Relaxed point defects in Bi2Te6Sr9 (P21/c)

Each is one defect in a periodic cell, named by the atoms that it adds and removes. Nearby atoms may have rearranged, and its site needn't be the most stable one. Unless it was free, the lattice is the bulk crystal's, which may come from another functional.

One Te vacancy (Bi16Sr72Te47), relaxed in r2SCAN+rVV10:
135
Lattice="5.4863 0 9.049 5.4378 0 -18.0911 0 35.3533 0" pbc="T T T"
Sr 5.414 24.546 -15.651
Te 5.441 3.985 -15.628
Te 5.49 13.659 -15.594
Sr 5.411 28.486 -15.62
Sr 6.814 0.998 -15.205
Sr 6.82 16.686 -15.21
Te 4.083 17.671 -13.566
Bi 5.01 8.846 -13.277
Sr 5.485 32.309 -13.151
Sr 5.464 20.661 -13.147
Sr 6.817 5.072 -12.765
Sr 6.82 12.606 -12.691
Te 6.838 23.694 -12.735
Bi 6.848 29.215 -12.743
Te 8.161 2.047 -12.322
Te 8.174 15.649 -12.342
Sr 8.483 26.476 -12.241
Te 4.127 4.002 -11.077
Te 4.098 13.703 -11.107
Sr 4.053 24.555 -11.095
Sr 4.054 28.492 -11.129
Sr 5.455 0.986 -10.694
Sr 5.464 16.689 -10.681
Sr 6.621 8.669 -10.346
Te 6.84 19.685 -10.278
Te 6.833 33.347 -10.268
Bi 8.153 11.502 -9.869
Sr 8.19 30.309 -9.911
Sr 8.166 22.704 -9.828
Sr 9.528 3.027 -9.462
Sr 9.518 14.604 -9.459
Bi 10.005 26.568 -9.32
Te 10.913 0.034 -9.044
Te 2.724 17.672 -9.044
Bi 3.667 8.77 -8.779
Sr 4.129 20.725 -8.625
Sr 4.101 32.373 -8.627
Sr 5.487 12.624 -8.26
Sr 5.46 5.085 -8.207
Bi 5.489 23.823 -8.217
Te 5.48 29.344 -8.213
Te 6.81 2.043 -7.836
Te 6.811 15.653 -7.806
Sr 7.124 26.561 -7.718
Sr 8.189 18.647 -7.402
Sr 8.183 34.387 -7.402
Sr 9.56 6.876 -6.991
Sr 9.59 10.781 -6.986
Te 9.555 21.642 -6.975
Te 9.519 31.364 -7.014
Te 2.742 3.977 -6.605
Te 2.773 13.664 -6.551
Sr 2.696 24.547 -6.605
Sr 2.692 28.483 -6.573
Sr 4.097 0.991 -6.167
Sr 4.104 16.688 -6.166
Sr 5.163 8.875 -5.851
Te 5.477 33.353 -5.76
Te 5.477 19.689 -5.742
Bi 6.794 6.133 -5.362
Sr 6.829 22.724 -5.386
Te 6.814 11.65 -5.343
Sr 6.807 30.329 -5.308
Sr 8.152 3.054 -4.942
Sr 8.188 14.678 -4.937
Bi 8.643 26.478 -4.796
Te 9.562 0.008 -4.523
Te 1.365 17.672 -4.52
Bi 2.275 8.848 -4.243
Sr 2.746 20.662 -4.1
Sr 2.767 32.312 -4.105
Sr 4.097 5.05 -3.746
Sr 4.106 12.622 -3.651
Te 4.12 23.694 -3.689
Bi 4.129 29.218 -3.696
Te 5.438 2.025 -3.29
Te 5.457 15.656 -3.295
Sr 5.763 26.478 -3.195
Sr 6.83 18.652 -2.873
Sr 6.822 34.385 -2.883
Sr 8.234 6.875 -2.473
Te 8.163 21.679 -2.488
Te 8.193 31.396 -2.455
Sr 8.255 10.791 -2.428
Te 1.377 13.698 -2.062
Sr 1.335 28.496 -2.084
Te 1.386 4.013 -2.029
Sr 1.334 24.555 -2.049
Sr 2.734 0.993 -1.647
Sr 2.743 16.69 -1.636
Sr 3.795 8.794 -1.325
Te 4.121 19.686 -1.232
Te 4.111 33.35 -1.222
Sr 5.468 30.311 -0.865
Te 5.438 6.018 -0.836
Bi 5.447 11.523 -0.823
Sr 5.448 22.707 -0.782
Sr 6.815 2.994 -0.421
Sr 6.807 14.617 -0.413
Bi 7.283 26.565 -0.273
Te 8.203 0.008 0.001
Te 0.003 17.666 0.002
Bi 0.91 8.755 0.278
Sr 1.409 20.723 0.421
Sr 1.378 32.385 0.42
Sr 2.773 12.65 0.791
Bi 2.77 23.823 0.828
Te 2.758 29.352 0.833
Sr 2.718 5.067 0.864
Te 4.085 2.027 1.222
Te 4.096 15.663 1.241
Sr 4.401 26.565 1.328
Sr 5.472 18.653 1.645
Sr 5.463 34.384 1.646
Te 6.801 31.36 2.033
Sr 6.864 6.869 2.078
Sr 6.883 10.787 2.052
Te 6.837 21.643 2.071
Sr 2.437 8.876 3.208
Te 2.757 19.687 3.304
Te 2.755 33.359 3.29
Bi 4.068 6.137 3.712
Te 4.095 11.651 3.695
Sr 4.11 22.723 3.659
Sr 4.087 30.333 3.739
Sr 5.44 3.059 4.1
Sr 5.47 14.68 4.11
Bi 5.925 26.478 4.249
Te 6.844 0.011 4.523
Sr 4.11 18.648 6.173
Sr 4.104 34.392 6.165
Sr 5.458 6.88 6.602
Sr 5.51 10.792 6.611
Te 5.444 21.677 6.558
Te 5.474 31.402 6.591
